Relaxed crystal structures

Rb2In7Bi (P-4m2), relaxed in r2SCAN+rVV10:
{"group": "P-4m2", "cell": {"a": 5.05, "c": 12.366}, "sites": [["Rb", "2g", 0, 0.5, 0.2487], ["In", "1a", 0, 0, 0], ["In", "1b", 0.5, 0.5, 0], ["In", "1c", 0.5, 0.5, 0.5], ["In", "2g", 0, 0.5, 0.6383], ["In", "2g", 0, 0.5, 0.8697], ["Bi", "1d", 0, 0, 0.5]]}

Rb2In7Bi (P4mm), relaxed in r2SCAN+rVV10:
{"group": "P4mm", "cell": {"a": 5.069, "c": 12.387}, "sites": [["Rb", "1a", 0, 0, 0], ["Rb", "1b", 0.5, 0.5, 0.5017], ["In", "2c", 0.5, 0, 0.2399], ["In", "2c", 0.5, 0, 0.756], ["Bi", "1a", 0, 0, 0.388], ["In", "1a", 0, 0, 0.631], ["In", "1b", 0.5, 0.5, 0.8872], ["In", "1b", 0.5, 0.5, 0.1177]]}

BaNi2Sb2 (C2/m), relaxed in r2SCAN+rVV10:
{"group": "C2/m", "cell": {"a": 11.971, "b": 4.394, "c": 4.575, "beta": 109.57}, "sites": [["Ba", "2a", 0, 0, 0], ["Ni", "4i", 0.2461, 0, 0.8237], ["Sb", "4i", 0.3453, 0, 0.3987]]}

BaNi2Sb2 (C2/m), relaxed in r2SCAN:
{"group": "C2/m", "cell": {"a": 12.158, "b": 4.405, "c": 4.594, "beta": 109.45}, "sites": [["Ba", "2a", 0, 0, 0], ["Ni", "4i", 0.2459, 0, 0.8253], ["Sb", "4i", 0.3429, 0, 0.3987]]}

Pd2AuBi (Fm-3m), relaxed in r2SCAN+rVV10:
{"group": "Fm-3m", "cell": {"a": 6.594}, "sites": [["Pd", "8c", 0.25, 0.25, 0.25], ["Au", "4a", 0, 0, 0], ["Bi", "4b", 0.5, 0.5, 0.5]]}

Pd2AuBi (P4/mmm), relaxed in r2SCAN+rVV10:
{"group": "P4/mmm", "cell": {"a": 4.577, "c": 3.445}, "sites": [["Bi", "1a", 0, 0, 0], ["Au", "1c", 0.5, 0.5, 0], ["Pd", "2e", 0, 0.5, 0.5]]}
